Relaxed structures from a DFT study of Cl on Te's site at the coherent twin boundary on (111) in ZnTe (F-43m)

They can include metastable forms and reference structures, such as a clean host or a free molecule. Learned potentials proposed many of the starting structures, and made any amorphous part.

A guest at one site (ClTe119Zn120, charge +1), relaxed in r2SCAN:
240
Lattice="12.9704 -7.4884 0 0 14.9769 0 0 0 35.3345" pbc="T T T"
Te 6.488 -3.739 2.626
Te 10.816 -3.74 2.638
Te 0.001 0.008 2.642
Te 4.323 0.008 2.642
Te 8.648 0.007 2.625
Te 6.478 3.749 2.638
Te 10.806 3.749 2.626
Te 2.162 3.754 2.635
Te -0.001 7.5 2.623
Te 4.324 7.5 2.623
Te 8.646 7.495 2.625
Te 2.162 11.259 2.652
Zn 8.65 -4.987 3.5
Zn 2.162 -1.22 3.537
Zn 6.49 -1.244 3.496
Zn 10.81 -1.238 3.497
Zn 0.008 2.502 3.512
Zn 4.315 2.502 3.512
Zn 8.644 2.501 3.5
Zn 10.804 6.244 3.496
Zn 2.162 6.257 3.49
Zn 6.484 6.25 3.497
Zn -0.001 9.994 3.499
Zn 4.325 9.994 3.499
Te 2.162 6.261 6.145
Te 8.649 -4.986 6.157
Te 12.96 -4.971 6.189
Te 2.162 -1.206 6.224
Te 6.492 -1.248 6.153
Te 10.805 -1.233 6.152
Te 4.334 2.518 6.189
Te 8.645 2.503 6.157
Te 10.802 6.241 6.153
Te 6.488 6.255 6.152
Te -0.001 9.991 6.155
Te 4.324 9.991 6.155
Zn 4.331 -2.495 7.016
Zn 8.655 -2.493 7.041
Zn 6.498 1.241 7.035
Zn 2.162 1.313 7.009
Zn 10.805 1.258 7.043
Zn 0.001 5.03 7.028
Zn 4.323 5.03 7.028
Zn 8.639 4.996 7.041
Zn 12.963 4.994 7.016
Zn 6.489 8.747 7.043
Zn 10.796 8.729 7.035
Zn 2.162 8.75 7.043
Cl 2.162 1.504 9.625
Te 10.858 -6.253 9.695
Te 4.37 -2.506 9.688
Te 8.653 -2.502 9.702
Te 6.435 1.236 9.695
Te 10.784 1.239 9.703
Te 0.021 5.016 9.688
Te 4.302 5.016 9.688
Te 8.641 4.987 9.702
Te 12.924 4.982 9.688
Te 6.51 8.727 9.703
Te 2.162 8.754 9.704
Zn 8.675 -4.996 10.599
Zn 12.96 -4.934 10.578
Zn 10.807 -1.255 10.602
Zn 6.515 -1.244 10.628
Zn 8.618 2.492 10.599
Zn 12.947 2.47 10.603
Zn 4.333 2.555 10.578
Zn 6.487 6.234 10.603
Zn 10.778 6.245 10.628
Zn 2.162 6.272 10.615
Zn 4.347 9.958 10.603
Zn 2.162 13.276 10.746
Te 10.817 -1.259 13.238
Te 0.035 2.473 13.202
Te 4.289 2.473 13.202
Te 8.637 2.481 13.235
Te 12.966 2.49 13.241
Te 2.162 6.242 13.246
Te 6.477 6.229 13.238
Te 4.329 9.978 13.241
Te 8.657 9.97 13.235
Te 6.501 -1.264 13.252
Te 2.162 -1.246 13.278
Te 10.793 6.225 13.252
Zn 10.824 -3.76 14.107
Zn 4.358 -0.007 14.133
Zn 8.661 -0.009 14.139
Zn 6.47 3.728 14.107
Zn 10.798 3.724 14.136
Zn 2.162 3.752 14.136
Zn -0.001 7.483 14.139
Zn 4.325 7.483 14.139
Zn 8.633 7.479 14.139
Zn 12.936 7.481 14.133
Zn 2.162 11.203 14.148
Zn 6.496 11.213 14.136
Te 10.82 -3.759 16.749
Te 6.474 3.73 16.75
Te 4.324 -0.006 16.766
Te 8.652 -0.009 16.773
Te 2.162 3.737 16.767
Te 10.804 3.734 16.771
Te 0 7.482 16.774
Te 4.324 7.482 16.774
Te 8.643 7.479 16.773
Te 2.162 11.224 16.778
Te 6.491 11.223 16.771
Te 0 14.971 16.766
Zn 8.658 -2.509 17.651
Zn 12.969 -2.503 17.658
Zn 2.162 1.243 17.658
Zn 6.489 1.241 17.658
Zn 10.81 1.24 17.666
Zn 4.325 4.985 17.658
Zn 8.636 4.979 17.651
Zn 12.965 4.984 17.658
Zn 2.162 8.725 17.666
Zn 6.484 8.729 17.666
Zn 10.805 8.729 17.658
Zn 4.329 12.472 17.658
Te 8.652 -2.504 20.292
Te 2.162 1.242 20.296
Te 6.485 1.242 20.296
Te 10.809 1.243 20.304
Te 0 4.985 20.297
Te 4.323 4.985 20.297
Te 8.642 4.984 20.292
Te 2.162 8.731 20.303
Te 6.485 8.731 20.304
Te 10.809 8.731 20.296
Te -0.001 12.476 20.297
Te 4.325 12.476 20.297
Zn 6.489 -1.255 21.181
Zn 10.81 -1.255 21.186
Zn 0 2.49 21.185
Zn 4.324 2.49 21.185
Zn 8.646 2.491 21.186
Zn 2.162 6.234 21.185
Zn 6.484 6.234 21.186
Zn 10.805 6.233 21.181
Zn 0 9.98 21.187
Zn 4.324 9.98 21.187
Zn 8.648 9.979 21.186
Zn 2.162 13.723 21.184
Te 6.487 -1.252 23.824
Te 10.809 -1.252 23.828
Te 0.001 2.492 23.827
Te 4.323 2.492 23.827
Te 8.646 2.493 23.828
Te 2.162 6.237 23.827
Te 6.485 6.237 23.828
Te 10.807 6.237 23.824
Te 0 9.983 23.829
Te 4.324 9.983 23.829
Te 8.648 9.982 23.828
Te 2.162 13.726 23.826
Zn 10.81 -3.747 24.716
Zn 4.325 -0.004 24.715
Zn 8.647 -0.003 24.716
Zn 2.162 3.741 24.717
Zn 6.484 3.741 24.716
Zn 10.808 3.742 24.717
Zn 0 7.486 24.716
Zn 4.323 7.486 24.716
Zn 8.647 7.485 24.716
Zn 2.162 11.231 24.717
Zn 6.486 11.23 24.717
Zn -0.001 14.973 24.715
Te 6.486 -3.744 27.372
Te 10.81 -3.744 27.372
Te 0 -0.001 27.371
Te 4.324 -0.001 27.371
Te 8.647 0 27.372
Te 2.162 3.745 27.373
Te 6.484 3.744 27.372
Te 10.808 3.745 27.372
Te 0 7.489 27.372
Te 4.323 7.489 27.372
Te 8.647 7.488 27.372
Te 2.162 11.234 27.372
Zn 8.648 -4.992 28.256
Zn 2.162 -1.247 28.257
Zn 6.486 -1.248 28.258
Zn 10.809 -1.248 28.256
Zn 0.001 2.496 28.256
Zn 4.323 2.496 28.256
Zn 8.646 2.496 28.256
Zn 2.162 6.242 28.259
Zn 6.485 6.24 28.256
Zn 10.809 6.24 28.258
Zn 0 9.986 28.257
Zn 4.324 9.986 28.257
Te 8.649 -4.99 30.904
Te 2.162 -1.245 30.905
Te 6.486 -1.246 30.907
Te 10.809 -1.246 30.903
Te 0.001 2.499 30.905
Te 4.323 2.499 30.905
Te 8.645 2.498 30.904
Te 2.162 6.247 30.907
Te 6.484 6.243 30.903
Te 10.808 6.242 30.907
Te 0 9.989 30.905
Te 4.324 9.989 30.905
Zn 10.81 -6.238 31.783
Zn 4.323 -2.492 31.784
Zn 8.649 -2.494 31.782
Zn 2.162 1.251 31.782
Zn 6.484 1.251 31.783
Zn 10.808 1.251 31.778
Zn 0.001 4.995 31.781
Zn 4.323 4.995 31.781
Zn 8.645 4.994 31.782
Zn 2.162 8.744 31.785
Zn 6.486 8.74 31.778
Zn 0.001 12.485 31.784
Te 10.811 -6.236 34.437
Te 4.324 -2.489 34.439
Te 8.651 -2.493 34.435
Te 2.162 1.253 34.437
Te 6.483 1.252 34.437
Te 10.808 1.254 34.43
Te 0.001 4.998 34.435
Te 4.322 4.998 34.435
Te 8.643 4.995 34.435
Te 6.486 8.742 34.43
Te 2.162 8.752 34.439
Te 0 12.488 34.439
Zn 6.487 -3.739 35.305
Zn 10.814 -3.741 35.313
Zn 0.002 0.006 35.315
Zn 4.321 0.006 35.315
Zn 8.647 0.005 35.304
Zn 2.162 3.749 35.309
Zn 6.481 3.748 35.313
Zn 10.807 3.749 35.305
Zn 0 7.497 35.303
Zn 4.323 7.497 35.303
Zn 8.647 7.493 35.304
Zn 2.162 11.248 35.324

A guest at one site (ClTe119Zn120, charge +1), relaxed in r2SCAN:
240
Lattice="12.9704 -7.4884 0 0 14.9769 0 0 0 35.3345" pbc="T T T"
Te 10.81 -3.756 2.627
Te 4.324 -0.037 2.644
Te 8.655 -0.012 2.624
Te 10.808 3.733 2.627
Te 0.002 7.477 2.627
Te 4.324 7.494 2.616
Te 8.645 7.477 2.627
Te 12.963 7.477 2.624
Te 2.156 11.215 2.622
Te 6.491 11.215 2.623
Te 2.175 3.724 2.677
Te 6.472 3.724 2.677
Zn 12.958 -5.01 3.501
Zn 6.506 -1.272 3.491
Zn 10.814 -1.262 3.506
Zn 4.324 2.44 3.472
Zn 8.66 2.478 3.501
Zn 12.968 2.484 3.51
Zn 2.175 6.246 3.479
Zn 6.473 6.246 3.479
Zn 10.804 6.226 3.506
Zn 4.324 9.989 3.507
Zn 8.65 9.973 3.51
Zn 2.141 13.704 3.491
Te 6.468 -1.267 6.14
Cl 4.324 2.257 6.093
Te 2.124 6.251 6.141
Te 6.523 6.251 6.141
Te 2.179 13.71 6.14
Te 8.671 -4.983 6.16
Te 10.809 -1.244 6.157
Te 0.046 2.506 6.151
Te 8.601 2.506 6.152
Te 12.946 2.506 6.16
Te 10.809 6.244 6.157
Te 4.324 9.97 6.157
Zn 2.149 1.191 7.037
Zn 6.498 1.191 7.037
Zn 10.836 -6.239 7.058
Zn 8.653 -2.486 7.059
Zn 12.948 -2.498 7.084
Zn 10.782 1.249 7.058
Zn 8.67 4.99 7.084
Zn 12.965 5.002 7.059
Zn 2.14 8.763 7.058
Zn 6.507 8.763 7.058
Zn 4.324 12.454 7.062
Zn 4.324 5.426 7.208
Te 10.815 -6.23 9.705
Te 4.323 -2.495 9.704
Te 8.645 -2.483 9.705
Te 12.967 -2.484 9.72
Te 2.182 1.265 9.67
Te 6.465 1.264 9.67
Te 10.803 1.258 9.705
Te 8.651 5.004 9.72
Te 2.157 8.75 9.707
Te 6.49 8.75 9.706
Te 0.002 12.494 9.705
Te 4.323 5.005 9.753
Zn 8.653 -4.979 10.603
Zn 2.167 -1.241 10.59
Zn 6.479 -1.241 10.59
Zn 10.799 -1.234 10.609
Zn 0.004 2.505 10.592
Zn 4.323 2.48 10.611
Zn 8.643 2.504 10.592
Zn 12.964 2.51 10.603
Zn 2.14 6.268 10.623
Zn 6.506 6.268 10.623
Zn 10.818 6.255 10.609
Zn 4.323 9.988 10.607
Te 8.65 -4.981 13.238
Te 2.162 -1.233 13.227
Te 6.485 -1.233 13.227
Te 10.809 -1.239 13.243
Te 0.007 2.5 13.229
Te 4.324 2.509 13.237
Te 8.64 2.5 13.229
Te 12.968 2.507 13.238
Te 10.809 6.25 13.243
Te 4.324 9.995 13.24
Te 2.16 6.254 13.252
Te 6.487 6.254 13.252
Zn 6.487 -3.731 14.123
Zn 10.814 -3.738 14.124
Zn 0.001 0.007 14.129
Zn 4.323 0.007 14.125
Zn 8.646 0.007 14.129
Zn 12.965 0.014 14.135
Zn 2.157 3.755 14.13
Zn 6.49 3.755 14.13
Zn 10.803 3.751 14.124
Zn 4.323 7.504 14.137
Zn 8.652 7.503 14.135
Zn 2.16 11.246 14.123
Te 6.486 -3.735 16.764
Te 10.812 -3.739 16.764
Te 0.001 0.006 16.768
Te 4.324 0.008 16.764
Te 8.646 0.006 16.768
Te 10.806 3.749 16.764
Te 2.162 3.75 16.768
Te 6.485 3.75 16.768
Te -0.001 7.497 16.772
Te 4.324 7.497 16.774
Te 8.648 7.497 16.772
Te 2.161 11.242 16.764
Zn 10.811 -6.233 17.657
Zn 4.323 -2.489 17.653
Zn 8.649 -2.491 17.652
Zn 2.162 1.254 17.655
Zn 6.485 1.254 17.655
Zn 10.806 1.255 17.656
Zn 0 4.999 17.656
Zn 4.323 4.999 17.656
Zn 8.647 4.999 17.656
Zn 12.968 4.997 17.652
Zn 2.161 8.747 17.656
Zn 6.486 8.747 17.656
Te 10.81 -6.237 20.299
Te 4.323 -2.492 20.296
Te 8.648 -2.493 20.296
Te 2.162 1.251 20.297
Te 6.485 1.251 20.297
Te 10.808 1.252 20.299
Te 0 4.996 20.298
Te 4.323 4.996 20.298
Te 8.647 4.996 20.298
Te 2.161 8.741 20.298
Te 6.486 8.741 20.298
Te -0.001 12.484 20.296
Zn 8.648 -4.989 21.182
Zn 2.161 -1.245 21.18
Zn 6.486 -1.245 21.18
Zn 10.808 -1.245 21.181
Zn 0.001 2.499 21.182
Zn 4.323 2.499 21.182
Zn 8.646 2.499 21.182
Zn 2.162 6.244 21.181
Zn 6.485 6.244 21.181
Zn 10.809 6.243 21.181
Zn -0.001 9.988 21.182
Zn 4.323 9.989 21.181
Te 8.647 -4.992 23.827
Te 2.161 -1.248 23.826
Te 6.486 -1.248 23.826
Te 10.809 -1.248 23.827
Te 0.001 2.496 23.828
Te 4.323 2.496 23.827
Te 8.646 2.496 23.828
Te 2.162 6.241 23.827
Te 6.485 6.241 23.827
Te 10.809 6.24 23.827
Te 0 9.985 23.827
Te 4.324 9.985 23.827
Zn 6.485 -3.744 24.712
Zn 10.809 -3.744 24.712
Zn -0.001 -0.001 24.714
Zn 4.323 -0.001 24.712
Zn 8.647 -0.001 24.714
Zn 2.162 3.744 24.712
Zn 6.485 3.744 24.712
Zn 10.808 3.744 24.712
Zn 0 7.488 24.712
Zn 4.323 7.488 24.713
Zn 8.647 7.488 24.712
Zn 2.162 11.233 24.712
Te 10.81 -3.748 27.372
Te 4.324 -0.004 27.372
Te 8.649 -0.004 27.375
Te 2.162 3.74 27.372
Te 6.485 3.74 27.372
Te 10.808 3.741 27.372
Te 0.001 7.484 27.372
Te 4.324 7.486 27.373
Te 8.646 7.484 27.372
Te 12.968 7.484 27.375
Te 2.162 11.231 27.371
Te 6.486 11.231 27.371
Zn 6.486 -1.251 28.254
Zn 10.812 -1.253 28.256
Zn 0.001 2.492 28.254
Zn 4.324 2.492 28.253
Zn 8.647 2.492 28.254
Zn 2.163 6.236 28.254
Zn 6.485 6.236 28.254
Zn 10.806 6.235 28.256
Zn 0 9.981 28.25
Zn 4.324 9.983 28.252
Zn 8.647 9.981 28.25
Zn 2.162 13.726 28.254
Te 6.486 -1.253 30.906
Te 10.815 -1.258 30.909
Te 0 2.488 30.907
Te 4.324 2.489 30.906
Te 8.647 2.488 30.907
Te 2.163 6.232 30.906
Te 6.484 6.232 30.906
Te 10.802 6.23 30.909
Te 0 9.979 30.9
Te 4.324 9.981 30.903
Te 8.647 9.978 30.9
Te 2.161 13.723 30.906
Zn 8.649 -2.503 31.775
Zn 2.162 1.242 31.78
Zn 6.485 1.242 31.78
Zn 10.811 1.24 31.776
Zn 0.007 4.981 31.789
Zn 4.324 4.983 31.781
Zn 8.64 4.981 31.789
Zn 12.968 4.985 31.775
Zn 2.162 8.731 31.772
Zn 6.486 8.731 31.772
Zn 10.807 8.728 31.776
Zn 4.324 12.477 31.78
Te 8.651 -2.506 34.431
Te 2.161 1.238 34.44
Te 6.486 1.238 34.44
Te 10.812 1.237 34.431
Te 4.324 4.982 34.442
Te 12.967 4.982 34.431
Te 2.16 8.729 34.427
Te 6.487 8.729 34.427
Te 10.806 8.726 34.431
Te 4.324 12.475 34.438
Te 0.013 4.975 34.45
Te 8.634 4.975 34.45
Zn 10.811 -3.756 35.305
Zn 4.324 -0.005 35.307
Zn 8.652 -0.012 35.302
Zn 2.176 3.726 35.33
Zn 6.471 3.726 35.33
Zn 10.806 3.732 35.305
Zn 0.003 7.478 35.304
Zn 4.324 7.485 35.292
Zn 8.644 7.478 35.304
Zn 12.965 7.477 35.302
Zn 2.159 11.223 35.301
Zn 6.488 11.224 35.301

A guest at one site (ClTe119Zn120, charge +1), relaxed in r2SCAN:
240
Lattice="12.9704 -7.4884 0 0 14.9769 0 0 0 35.3345" pbc="T T T"
Te 6.486 -3.741 2.63
Te 10.809 -3.741 2.63
Te 0 0.004 2.63
Te 4.323 0.003 2.63
Te 8.646 0.004 2.633
Te 2.162 3.748 2.63
Te 6.484 3.748 2.63
Te 10.808 3.748 2.629
Te 0 7.493 2.63
Te 4.325 7.493 2.633
Te 8.647 7.492 2.63
Te 2.162 11.237 2.629
Zn 8.648 -4.989 3.507
Zn 2.162 -1.244 3.506
Zn 6.484 -1.245 3.509
Zn 10.809 -1.244 3.506
Zn 0 2.5 3.507
Zn 4.323 2.5 3.507
Zn 8.647 2.502 3.508
Zn 2.162 6.244 3.506
Zn 6.487 6.244 3.509
Zn 10.809 6.244 3.506
Zn 0 9.99 3.507
Zn 4.324 9.99 3.508
Te 8.648 -4.987 6.16
Te 2.161 -1.241 6.161
Te 6.482 -1.243 6.162
Te 10.809 -1.243 6.159
Te 0 2.502 6.161
Te 4.322 2.502 6.16
Te 8.647 2.507 6.161
Te 2.161 6.246 6.159
Te 6.489 6.246 6.162
Te 10.81 6.247 6.161
Te 0 9.994 6.16
Te 4.324 9.995 6.161
Zn 10.81 -6.235 7.04
Zn 4.319 -2.486 7.049
Zn 8.646 -2.489 7.036
Zn 2.161 1.254 7.041
Zn 6.486 1.255 7.036
Zn 10.808 1.255 7.033
Zn 0 4.998 7.041
Zn 4.325 4.999 7.036
Zn 8.652 5.002 7.049
Zn 2.163 8.743 7.033
Zn 6.485 8.744 7.036
Zn 0 12.49 7.042
Te 10.808 -6.231 9.711
Te 4.31 -2.479 9.721
Te 8.643 -2.486 9.702
Te 2.162 1.257 9.711
Te 6.488 1.259 9.702
Te 10.807 1.255 9.699
Te 0 4.998 9.709
Te 4.327 5.002 9.702
Te 8.66 5.009 9.721
Te 2.163 8.744 9.699
Te 6.483 8.747 9.702
Te 0 12.49 9.713
Zn 8.642 -4.981 10.577
Zn 2.147 -1.23 10.604
Zn 6.483 -1.237 10.58
Zn 10.806 -1.239 10.576
Zn 0 2.5 10.582
Zn 4.328 2.507 10.577
Zn 8.649 2.506 10.579
Zn 2.164 6.249 10.576
Zn 6.487 6.252 10.58
Zn 10.823 6.258 10.604
Zn 0 9.987 10.568
Zn 4.321 9.995 10.579
Te 8.64 -4.981 13.232
Te 6.484 -1.237 13.235
Te 10.804 -1.232 13.231
Te 4.331 2.508 13.232
Te 8.648 2.507 13.235
Te 2.167 6.256 13.231
Te 6.486 6.251 13.235
Te 0 9.978 13.225
Te 4.323 9.996 13.235
Te 2.148 -1.229 13.283
Te 0 2.531 13.251
Te 10.822 6.26 13.283
Zn 6.481 -3.731 14.114
Zn 10.789 -3.721 14.099
Zn 4.335 0.017 14.107
Zn 8.644 0.011 14.116
Zn 0 0.054 14.082
Zn 10.821 3.738 14.087
Zn 2.181 3.767 14.099
Zn 6.49 3.758 14.114
Zn 0 7.484 14.116
Zn 4.326 7.5 14.116
Zn 8.635 7.506 14.107
Zn 2.15 11.226 14.087
Te 10.828 -3.729 16.749
Cl 0 0.229 16.693
Te 10.77 3.733 16.748
Te 2.143 3.759 16.749
Te 2.201 11.221 16.748
Te 4.278 -0.009 16.758
Te 8.625 -0.01 16.766
Te 6.483 3.739 16.765
Te 0 7.5 16.766
Te 4.346 7.478 16.766
Te 8.693 7.479 16.758
Te 6.488 11.228 16.765
Zn 10.796 -6.188 17.643
Zn 2.174 1.301 17.643
Zn 4.348 -2.492 17.681
Zn 8.645 -2.505 17.66
Zn 6.46 1.245 17.659
Zn 10.788 1.221 17.661
Zn 0 5.016 17.669
Zn 4.326 4.983 17.66
Zn 8.622 4.996 17.681
Zn 2.183 8.709 17.661
Zn 6.51 8.733 17.659
Zn 0 12.049 17.805
Te 8.655 -2.508 20.298
Te 2.127 1.224 20.267
Te 6.476 1.233 20.297
Te 10.804 1.242 20.301
Te 0 4.992 20.303
Te 4.315 4.981 20.298
Te 8.633 4.977 20.309
Te 2.166 8.73 20.301
Te 6.494 8.722 20.297
Te 10.844 8.713 20.267
Te 0 12.484 20.341
Te 4.337 12.465 20.309
Zn 2.197 -1.256 21.197
Zn 6.498 -1.258 21.197
Zn 10.808 -1.254 21.197
Zn 0 2.505 21.199
Zn 4.31 2.48 21.169
Zn 8.638 2.477 21.196
Zn 2.162 6.234 21.197
Zn 6.472 6.23 21.197
Zn 10.773 6.232 21.197
Zn 0 9.954 21.208
Zn 4.333 9.966 21.196
Zn 8.661 9.969 21.168
Te 6.489 -1.258 23.832
Te 10.809 -1.255 23.832
Te 0 2.489 23.829
Te 4.313 2.482 23.811
Te 8.642 2.486 23.83
Te 2.162 6.234 23.832
Te 6.481 6.231 23.832
Te 10.808 6.234 23.828
Te 0 9.976 23.838
Te 4.328 9.975 23.83
Te 8.658 9.97 23.811
Te 2.162 13.722 23.828
Zn 10.807 -3.751 24.724
Zn 4.327 -0.008 24.724
Zn 8.648 -0.008 24.729
Zn 2.164 3.738 24.724
Zn 6.475 3.732 24.716
Zn 10.803 3.735 24.724
Zn 0 7.477 24.73
Zn 4.322 7.48 24.729
Zn 8.643 7.481 24.724
Zn 2.167 11.224 24.724
Zn 6.495 11.22 24.716
Zn 0 14.972 24.724
Te 10.809 -3.75 27.372
Te 4.324 -0.005 27.371
Te 8.648 -0.005 27.376
Te 2.162 3.738 27.372
Te 6.482 3.737 27.367
Te 10.808 3.739 27.372
Te 0 7.483 27.377
Te 4.323 7.483 27.376
Te 8.646 7.483 27.371
Te 2.163 11.228 27.372
Te 6.489 11.225 27.367
Te 0 14.971 27.371
Zn 6.486 -1.256 28.262
Zn 10.809 -1.254 28.266
Zn 0 2.491 28.263
Zn 4.323 2.49 28.265
Zn 8.644 2.492 28.263
Zn 2.162 6.234 28.266
Zn 6.485 6.233 28.262
Zn 10.808 6.236 28.263
Zn 0 9.981 28.264
Zn 4.327 9.981 28.263
Zn 8.648 9.979 28.265
Zn 2.163 13.724 28.263
Te 6.485 -1.251 30.903
Te 10.809 -1.251 30.906
Te 0 2.494 30.904
Te 4.324 2.494 30.905
Te 8.646 2.494 30.903
Te 2.162 6.237 30.906
Te 6.486 6.237 30.903
Te 10.809 6.238 30.904
Te 0 9.983 30.905
Te 4.324 9.983 30.903
Te 8.647 9.982 30.905
Te 2.162 13.727 30.904
Zn 8.646 -2.498 31.789
Zn 2.162 1.246 31.788
Zn 6.486 1.245 31.787
Zn 10.808 1.246 31.788
Zn 0 4.99 31.789
Zn 4.324 4.99 31.789
Zn 8.647 4.99 31.788
Zn 2.163 8.735 31.788
Zn 6.485 8.734 31.788
Zn 10.809 8.734 31.788
Zn 0 12.479 31.788
Zn 4.324 12.479 31.788
Te 10.809 -6.24 34.434
Te 4.324 -2.496 34.434
Te 8.647 -2.495 34.435
Te 2.162 1.249 34.434
Te 6.485 1.248 34.434
Te 10.808 1.249 34.434
Te 0 4.993 34.435
Te 4.324 4.993 34.435
Te 8.647 4.993 34.434
Te 2.162 8.737 34.434
Te 6.485 8.737 34.434
Te 0 12.482 34.434
Zn 6.486 -3.744 35.315
Zn 10.809 -3.744 35.314
Zn 0 0.001 35.315
Zn 4.324 0.001 35.314
Zn 8.647 0.001 35.317
Zn 2.162 3.745 35.314
Zn 6.485 3.745 35.315
Zn 10.809 3.745 35.314
Zn 0 7.49 35.314
Zn 4.324 7.49 35.317
Zn 8.647 7.489 35.314
Zn 2.162 11.234 35.314
